Relaxed crystal structures

In8Mo12O47 (P1), relaxed in r2SCAN:
{"group": "P1", "cell": {"a": 13.342, "b": 9.489, "c": 9.633, "alpha": 91.02, "beta": 89.62, "gamma": 89.57}, "sites": [["In", "1a", 0.1193, 0.2492, 0.0373], ["In", "1a", 0.3819, 0.2537, 0.5304], ["In", "1a", 0.8842, 0.2449, 0.4736], ["In", "1a", 0.6248, 0.2334, 0.9371], ["In", "1a", 0.882, 0.7419, 0.9764], ["In", "1a", 0.6227, 0.7581, 0.4703], ["In", "1a", 0.1205, 0.7542, 0.5385], ["In", "1a", 0.3868, 0.7441, 0.036], ["Mo", "1a", -0.0045, 0.9671, 0.2572], ["Mo", "1a", 0.511, 0.5309, 0.7452], ["Mo", "1a", 0.0054, 0.0254, 0.7569], ["Mo", "1a", 0.5055, 0.465, 0.2421], ["Mo", "1a", 0.1432, 0.3937, 0.3861], ["Mo", "1a", 0.3572, 0.1016, 0.8824], ["Mo", "1a", 0.8505, 0.3865, 0.1245], ["Mo", "1a", 0.6452, 0.1152, 0.6459], ["Mo", "1a", 0.8597, 0.6127, 0.6199], ["Mo", "1a", 0.6451, 0.8976, 0.1277], ["Mo", "1a", 0.1492, 0.6006, 0.8823], ["Mo", "1a", 0.355, 0.8958, 0.3858], ["O", "1a", 0.0381, 0.2896, 0.4249], ["O", "1a", 0.4597, 0.2061, 0.9296], ["O", "1a", 1.1808, 0.3521, 0.2147], ["O", "1a", 0.526, 0.1638, 0.5931], ["O", "1a", 0.9648, 0.7176, 0.585], ["O", "1a", 0.5395, 0.7944, 0.0904], ["O", "1a", 0.0255, 0.6483, 0.9286], ["O", "1a", 0.4794, 0.8536, 0.4288], ["O", "1a", 0.0545, 0.1672, 0.853], ["O", "1a", 0.4526, 0.3342, 0.3484], ["O", "1a", 0.9332, 0.0946, 0.6213], ["O", "1a", 0.5771, 0.3862, 0.1072], ["O", "1a", 0.9428, 0.8259, 0.1634], ["O", "1a", 0.5636, 0.6689, 0.6501], ["O", "1a", 0.0737, 0.9016, 0.3882], ["O", "1a", 0.441, 0.601, 0.8851], ["O", "1a", 0.0685, 0.0692, 0.1453], ["O", "1a", 0.4282, 0.4345, 0.6396], ["O", "1a", 0.8967, 0.0716, 0.3278], ["O", "1a", 0.6077, 0.4194, 0.8028], ["O", "1a", 0.9288, 0.9236, 0.8653], ["O", "1a", 0.5817, 0.5773, 0.3448], ["O", "1a", 0.1063, 0.9211, 0.6923], ["O", "1a", 0.4067, 0.5687, 0.1756], ["O", "1a", 0.1688, 0.4218, 0.9182], ["O", "1a", 0.3339, 0.077, 0.4149], ["O", "1a", 0.891, 0.4324, 0.5984], ["O", "1a", 0.6167, 0.0755, 0.0985], ["O", "1a", 0.8301, 0.5661, 0.09], ["O", "1a", 0.6631, 0.9347, 0.6186], ["O", "1a", 0.1131, 0.5752, 0.4007], ["O", "1a", 0.3899, 0.921, 0.8991], ["O", "1a", 0.3282, 0.1421, 0.7087], ["O", "1a", 0.8251, 0.3579, 0.3028], ["O", "1a", 0.774, 0.2819, 1.0161], ["O", "1a", 0.8227, 0.6463, 0.7931], ["O", "1a", 0.6792, 0.8747, 0.3038], ["O", "1a", 0.1661, 0.621, 0.702], ["O", "1a", 0.3341, 0.8646, 0.2077], ["O", "1a", 0.2415, 0.3532, 0.4993], ["O", "1a", 0.255, 0.1419, 0.9931], ["O", "1a", 0.9774, 0.3469, 0.0907], ["O", "1a", 0.7394, 0.2154, 0.5703], ["O", "1a", 0.7627, 0.6603, 0.5068], ["O", "1a", 0.7441, 0.8472, 0.0155], ["O", "1a", 0.2361, 0.7032, 0.9766], ["O", "1a", 0.2717, 0.7953, 0.4864]]}
